Relaxed structures: P63/mmc Zr2InN(10-10) on Pmc21 AlGaN2(010) [wurtzite (10-10)]

1 cell of Zr2InN(10-10) on 3 of AlGaN2(010), with [1-210] along [100]; the film is strained by +2.6% and −4.4% in the plane and +0.7% along its normal. The learned potential PET-MAD placed the film on the substrate, for up to three pairs of terminations. DFT then relaxed up to 6 Å on each side of the interface, with the rest of the substrate held and the rest of the film rigid, and the same atoms of each slab alone.

The interface (24 Al, 24 Ga, 10 In, 58 N and 20 Zr atoms), relaxed in r2SCAN+rVV10:
136
Lattice="3.1415 0 0 0 15.2632 0 0 0 50.4" pbc="T T F"
N 0 1.965 7.034
N 0 7.053 7.034
N 0 12.14 7.034
Ga 3.141 0.17 7.248
Ga 3.141 5.258 7.248
Ga 3.141 10.345 7.248
Al 1.572 2.531 7.797
Al 1.572 7.619 7.797
Al 1.572 12.707 7.797
N 1.571 4.422 7.903
N 1.571 9.51 7.903
N 1.571 14.598 7.903
N 1.57 1.895 9.639
N 1.57 6.983 9.639
N 1.57 12.07 9.639
Al 1.571 0.012 9.723
Al 1.571 5.1 9.723
Al 1.571 10.187 9.723
N 3.141 4.499 10.548
N 3.141 9.587 10.548
N 3.141 14.674 10.548
Ga 3.141 2.53 10.566
Ga 3.141 7.618 10.566
Ga 3.141 12.706 10.566
Ga 0 0.002 12.406
N 0 1.963 12.435
Ga 0 5.09 12.406
N 0 7.051 12.435
Ga 0 10.178 12.406
N 0 12.139 12.435
Al 1.571 2.544 13.307
N 1.571 4.433 13.344
Al 1.571 7.632 13.307
N 1.571 9.52 13.344
Al 1.571 12.72 13.307
N 1.571 14.608 13.344
Al 1.571 0 15.11
N 1.571 1.889 15.072
Al 1.571 5.088 15.11
N 1.571 6.976 15.072
Al 1.571 10.176 15.11
N 1.571 12.064 15.072
Ga 0 2.546 16.011
N 0 4.507 15.981
Ga 0 7.634 16.011
N 0 9.595 15.981
Ga 0 12.722 16.011
N 0 14.683 15.981
Ga 0 0.002 17.841
Ga 0 5.09 17.841
Ga 0 10.178 17.841
N 0 1.963 17.87
N 0 7.051 17.87
N 0 12.139 17.87
Al 1.571 2.544 18.742
Al 1.571 7.632 18.742
Al 1.571 12.72 18.742
N 1.571 4.433 18.779
N 1.571 9.52 18.779
N 1.571 14.608 18.779
Al 1.571 0 20.545
N 1.571 1.889 20.507
Al 1.571 5.088 20.545
N 1.571 6.976 20.507
Al 1.571 10.176 20.545
N 1.571 12.064 20.507
Ga 0 2.546 21.446
N 0 4.507 21.417
Ga 0 7.634 21.446
N 0 9.595 21.417
Ga 0 12.722 21.446
N 0 14.683 21.417
N 0 1.948 23.303
Ga 0 5.11 23.285
N 0 7.062 23.31
Ga 0 10.154 23.281
N 0 12.131 23.286
Ga 0 15.256 23.271
Al 1.571 2.576 24.121
Al 1.571 12.71 24.131
N 1.571 4.441 24.2
Al 1.571 7.625 24.222
N 1.571 9.524 24.216
N 1.571 14.606 24.214
N 1.571 1.868 25.935
N 1.571 12.058 25.892
Al 1.571 5.087 26.041
N 1.571 6.955 25.974
Al 1.571 10.128 26.004
Al 1.571 15.262 25.982
Ga 0 2.702 26.616
N 0 4.486 26.806
Ga 0 12.743 26.792
N 0 9.584 26.861
N 0.001 14.736 26.872
Ga 0 7.431 27.067
Zr 0.001 9.433 28.948
In 1.573 12.046 29.002
Zr 0.003 14.7 29.032
N 1.574 0.688 29.949
N 1.571 8.407 30.155
Zr 0.001 7.075 30.876
Zr 0.004 1.884 30.961
In 0.003 12.118 31.449
In 1.573 4.474 31.748
Zr 1.571 9.594 32.006
Zr 1.576 14.651 31.96
N 0 8.248 32.842
N 0.005 0.705 32.88
Zr 1.577 1.983 33.829
Zr 1.571 7.003 33.821
In 1.574 12.141 33.995
In 0.003 4.499 34.818
Zr 3.137 9.599 34.776
Zr 0.01 14.662 34.773
N 1.577 0.682 35.732
N 1.569 8.313 35.73
In 0.004 12.13 36.647
Zr 0.005 1.97 36.686
Zr 0.001 7.029 36.685
In 1.566 4.5 37.637
Zr 1.569 9.617 37.633
Zr 1.579 14.642 37.632
N 0.006 0.669 38.584
N 0.002 8.333 38.585
Zr 1.575 2.002 39.476
Zr 1.573 6.996 39.474
In 1.58 12.127 39.76
In 3.141 4.499 40.526
Zr 0.001 9.498 40.494
Zr 0.007 14.757 40.486
N 1.579 0.721 41.474
N 1.575 8.27 41.479
Zr 0.006 1.997 42.239
Zr 0.007 6.993 42.239
In 1.581 4.497 43.421

The strained slab of P63/mmc Zr2InN(10-10) alone (10 In, 10 N and 20 Zr atoms), relaxed in r2SCAN+rVV10:
40
Lattice="3.1415 0 0 0 15.2632 0 0 0 28.8" pbc="T T F"
In 1.579 12.212 6.856
Zr 0.007 9.7 7.913
Zr 0.01 14.724 7.913
N 1.581 0.779 8.66
N 1.577 8.382 8.661
Zr 0.011 1.964 9.666
Zr 0.006 7.196 9.666
In 0.008 12.212 9.675
In 1.579 4.58 10.484
Zr 1.576 9.702 10.644
Zr 1.582 14.722 10.643
N 0.012 0.787 11.571
N 0.005 8.374 11.572
Zr 1.582 2.065 12.523
Zr 1.576 7.095 12.522
In 1.579 12.212 12.478
Zr 0.001 9.681 13.446
Zr 0.016 14.743 13.443
In 0.009 4.58 13.488
N 1.583 0.763 14.402
N 1.575 8.395 14.4
In 0.01 12.211 15.317
Zr 0.01 2.051 15.357
Zr 0.007 7.11 15.355
In 1.572 4.581 16.307
Zr 1.574 9.698 16.303
Zr 1.584 14.723 16.302
N 0.012 0.75 17.254
N 0.007 8.414 17.255
Zr 1.581 2.083 18.146
Zr 1.579 7.077 18.144
In 1.586 12.208 18.43
In 0.005 4.58 19.197
Zr 0.006 9.579 19.164
Zr 0.013 14.838 19.156
N 1.584 0.802 20.144
N 1.581 8.351 20.149
Zr 0.012 2.078 20.909
Zr 0.013 7.074 20.909
In 1.586 4.578 22.091
